Relaxed surfaces of La2YLuTi4S4O10 (Amm2)

Miller indices refer to the conventional cell with roughly a = 5.4 Å, b = 5.4 Å, c = 23.3 Å. A slab's termination, or an adsorbate's site, needn't be the most stable one. Unless it was free, the lattice is the bulk crystal's, which may come from another functional.

A (001) slab (2 La, 1 Lu, 10 O, 4 S, 4 Ti and 1 Y atoms), relaxed in r2SCAN with the first 4 atoms held:
22
Lattice="5.4024 0 0 0 5.4024 0 0 0 25.1532" pbc="T T F"
O 0 0 12.381
O 2.701 2.701 12.379
Ti 0 0 14.156
Ti 2.701 2.701 14.153
S 0 0 7.756
S 2.701 2.701 7.757
Y 0 2.701 8.668
Lu 2.701 0 8.76
O 1.358 1.343 10.156
O 4.044 1.343 10.156
O 1.358 4.06 10.156
O 4.044 4.06 10.156
Ti 0 0 10.578
Ti 2.701 2.701 10.576
O 1.351 1.351 14.616
O 4.052 1.351 14.616
O 1.351 4.052 14.616
O 4.052 4.052 14.616
La 2.701 0 16.299
La 0 2.701 16.299
S 0 0 17.29
S 2.701 2.701 17.291

A (110) slab (12 La, 6 Lu, 60 O, 24 S, 24 Ti and 6 Y atoms), relaxed in r2SCAN with the first 44 atoms held:
132
Lattice="7.6401 0 0 0 23.2565 0 0 0 25.2122" pbc="T T F"
O 5.73 2.265 11.64
O 0 0.032 11.651
O 3.82 0.034 11.651
Ti 0 1.851 11.651
Ti 3.82 1.853 11.651
O 1.91 2.265 11.662
S 0 4.593 11.651
S 3.82 4.592 11.651
La 0 7.712 11.651
La 3.82 7.712 11.651
O 1.91 9.39 11.652
O 5.73 9.39 11.65
O 1.921 13.893 11.651
O 5.719 13.893 11.651
Y 0 15.423 11.651
Lu 3.82 15.367 11.651
S 3.82 18.336 11.651
S 0 18.369 11.651
O 1.911 21.018 11.651
O 5.729 21.018 11.651
Ti 0 21.513 11.651
Ti 3.82 21.516 11.651
O 0.011 2.265 13.561
O 3.809 2.265 13.561
Lu 1.91 3.739 13.561
Y 5.73 3.795 13.561
S 1.91 6.708 13.561
S 5.73 6.741 13.561
O 0.001 9.39 13.561
O 3.819 9.39 13.561
Ti 1.91 9.887 13.561
Ti 5.73 9.885 13.561
O 1.91 11.662 13.561
O 5.73 11.66 13.561
Ti 1.91 13.481 13.561
Ti 5.73 13.479 13.561
O 0 13.893 13.572
O 3.82 13.893 13.55
S 1.91 16.221 13.561
S 5.73 16.221 13.561
La 1.91 19.34 13.561
La 5.73 19.34 13.561
O 0 21.018 13.562
O 3.82 21.018 13.56
S 7.638 18.106 7.624
S 3.818 18.233 7.6
O 3.812 0.084 7.728
O 7.633 0.105 7.73
S 3.843 4.52 7.72
S 7.602 4.521 7.717
O 1.892 21.151 7.697
O 5.734 21.152 7.697
O 1.901 2.162 7.884
O 5.719 2.155 7.898
La 3.823 7.722 7.886
La 7.637 7.726 7.885
O 1.91 9.094 7.918
O 5.729 9.087 7.924
O 1.881 14.289 7.949
O 5.759 14.29 7.948
Ti 0 21.621 7.948
Ti 3.821 21.594 7.94
Ti 0.04 1.991 7.985
Ti 3.864 1.972 7.987
Y 3.819 15.566 8.106
Lu 0 15.528 8.188
O 1.91 11.654 9.548
O 5.729 11.656 9.548
La 1.905 19.225 9.495
La 5.732 19.224 9.496
Y 1.917 3.882 9.662
Lu 5.734 3.859 9.658
S 1.909 6.693 9.698
S 5.73 6.659 9.701
O 3.821 9.342 9.716
O 7.639 9.343 9.715
Ti 1.91 9.87 9.685
Ti 5.73 9.874 9.691
Ti 1.911 13.499 9.668
Ti 5.729 13.501 9.668
O 3.818 21.044 9.686
O 7.637 21.041 9.69
O 3.826 2.291 9.76
O 7.634 2.297 9.759
O 0 13.923 9.797
O 3.82 13.922 9.777
S 1.933 16.333 9.933
S 5.707 16.332 9.933
S 0.023 4.704 15.279
S 3.797 4.704 15.279
O 1.911 2.294 15.435
O 5.73 2.294 15.415
Ti 0.001 1.873 15.544
Ti 3.819 1.871 15.544
O 1.912 9.416 15.526
O 5.733 9.413 15.522
O 1.904 13.919 15.453
O 5.736 13.925 15.453
S 0 18.287 15.511
S 3.821 18.321 15.514
O 1.909 20.971 15.497
O 5.732 20.971 15.497
Ti 0 21.502 15.521
Ti 3.82 21.498 15.527
Y 3.813 15.511 15.55
Lu 7.636 15.487 15.554
O 0.001 0.028 15.664
O 3.82 0.026 15.664
La 3.826 7.597 15.717
La 7.638 7.596 15.716
Lu 5.73 3.9 17.024
Y 1.911 3.938 17.106
Ti 1.866 13.601 17.225
Ti 5.69 13.619 17.227
O 3.849 2.661 17.263
O 7.611 2.662 17.264
Ti 1.91 9.966 17.272
Ti 5.73 9.993 17.264
O 0.012 13.783 17.314
O 3.829 13.79 17.328
La 1.908 19.35 17.327
La 5.733 19.355 17.327
O 0.001 20.716 17.288
O 3.82 20.722 17.294
O 3.839 9.523 17.515
O 7.636 9.523 17.515
O 1.918 11.712 17.485
O 5.737 11.734 17.482
S 1.887 16.148 17.493
S 5.769 16.149 17.495
S 5.732 6.478 17.589
S 1.912 6.605 17.612

A (100) slab (4 La, 2 Lu, 20 O, 8 S, 8 Ti and 2 Y atoms), relaxed in r2SCAN with the first 18 atoms held:
44
Lattice="5.4024 0 0 2.7012 11.6282 0 0 0 26.4518" pbc="T T F"
Ti 5.402 1.744 11.871
La 2.701 3.916 11.871
S 5.402 4.888 11.871
S 2.701 7.036 11.871
Y 5.402 7.833 11.871
Ti 2.701 9.777 11.871
O 2.701 11.596 11.871
O 1.351 2.238 13.222
O 4.051 2.238 13.222
O 4.044 9.363 13.229
O 6.761 9.363 13.229
Ti 2.701 1.741 14.572
La 5.402 3.916 14.572
S 2.701 4.921 14.572
S 5.402 7.036 14.572
Lu 2.701 7.889 14.572
Ti 5.402 9.776 14.572
O 5.402 11.594 14.572
O 3.637 2.376 8.062
O 7.124 9.303 8.154
S 5.219 7.184 8.928
La 5.153 3.976 9.017
O 5.365 11.454 9.024
S 2.502 5.03 9.072
Ti 5.73 9.649 9.122
Lu 2.67 7.749 9.343
Ti 2.813 1.582 9.359
O 1.261 2.267 10.359
O 3.905 9.314 10.488
O 4.044 2.242 10.616
O 6.642 9.324 10.679
O 1.337 2.245 15.822
O 3.934 9.318 15.762
O 6.62 9.322 15.957
O 3.953 2.275 16.072
Ti 5.517 1.609 17.094
Y 5.326 7.726 17.157
Ti 2.972 9.677 17.286
La 2.472 3.959 17.415
S 5.207 4.953 17.395
O 8.027 11.48 17.381
S 2.536 7.156 17.467
O 4.327 9.344 18.311
O 0.997 2.338 18.392

A (111) slab (6 La, 3 Lu, 30 O, 12 S, 12 Ti and 3 Y atoms), relaxed in r2SCAN with the first 22 atoms held:
66
Lattice="7.6401 0 0 -1.91 11.7841 0 0 0 26.2197" pbc="T T F"
O 0 0.66 11.591
O 3.82 0.661 11.59
La 1.91 2.317 11.862
La 5.73 2.316 11.862
S 1.91 5.395 12.368
S 5.73 5.395 12.368
O 3.82 7.693 12.734
O 0 7.69 12.756
Ti 1.91 8.1 12.812
Ti 5.73 8.098 12.812
O 1.91 9.895 13.107
O 5.73 9.893 13.107
Ti 1.91 11.647 13.395
Ti 5.73 11.644 13.395
O 1.909 0.351 13.475
O 5.731 0.351 13.475
S 0 2.998 13.91
S 3.82 2.965 13.905
Lu 0 5.927 14.391
Y 3.82 5.872 14.382
O 1.899 7.382 14.63
O 5.741 7.382 14.63
O 0.002 1.542 7.929
O 3.822 1.546 7.935
La 1.914 2.868 8.142
La 5.729 2.867 8.142
S 1.951 6.215 8.493
S 5.707 6.216 8.492
O 0.012 8.495 9.082
O 3.831 8.501 9.103
O 1.918 10.556 9.109
O 5.739 10.557 9.11
Ti 1.864 8.622 9.179
Ti 5.681 8.623 9.18
Ti 0.004 0.465 9.551
Ti 3.823 0.461 9.555
O 1.913 1.03 9.686
O 5.731 1.03 9.686
S 0.001 3.672 10.083
S 3.821 3.706 10.09
Y -0.006 6.459 10.519
Lu 3.813 6.486 10.518
O 1.914 8.015 10.886
O 5.728 8.016 10.886
O 0.001 0.02 15.432
O 3.822 0.028 15.426
La 1.915 1.794 15.865
La 5.726 1.797 15.863
S 1.886 4.69 15.933
S 5.755 4.686 15.933
O -0.003 7.021 16.473
O 3.822 7.024 16.453
Ti 1.907 7.426 16.634
Ti 5.73 7.45 16.639
O 1.904 9.223 16.985
O 5.726 9.247 17.006
Ti 1.868 11.014 17.055
Ti 5.682 11.049 17.074
O 0.047 11.381 17.376
O 3.837 11.378 17.374
Lu 3.824 5.205 17.789
S 0.004 2.384 17.91
S 3.825 2.537 17.907
Y -0.003 5.154 17.861
O 1.937 6.372 18.218
O 5.703 6.383 18.217
